Relaxed crystal structures

Bi2O5 (C2/c), relaxed in r2SCAN:
{"group": "C2/c", "cell": {"a": 13.461, "b": 5.034, "c": 5.75, "beta": 104.54}, "sites": [["Bi", "8f", 0.1373, 0.2578, 0.2732], ["O", "4e", 0, 0.0664, 0.25], ["O", "8f", 0.0971, 0.4064, 0.9338], ["O", "8f", 0.2965, 0.4192, 0.3785]]}

BiInO4 (Cmmm), relaxed in r2SCANh:
{"group": "Cmmm", "cell": {"a": 6.763, "b": 7.024, "c": 3.325}, "sites": [["Bi", "2a", 0, 0, 0], ["In", "2c", 0.5, 0, 0.5], ["O", "4g", 0.302, 0, 0], ["O", "4j", 0, 0.1902, 0.5]]}
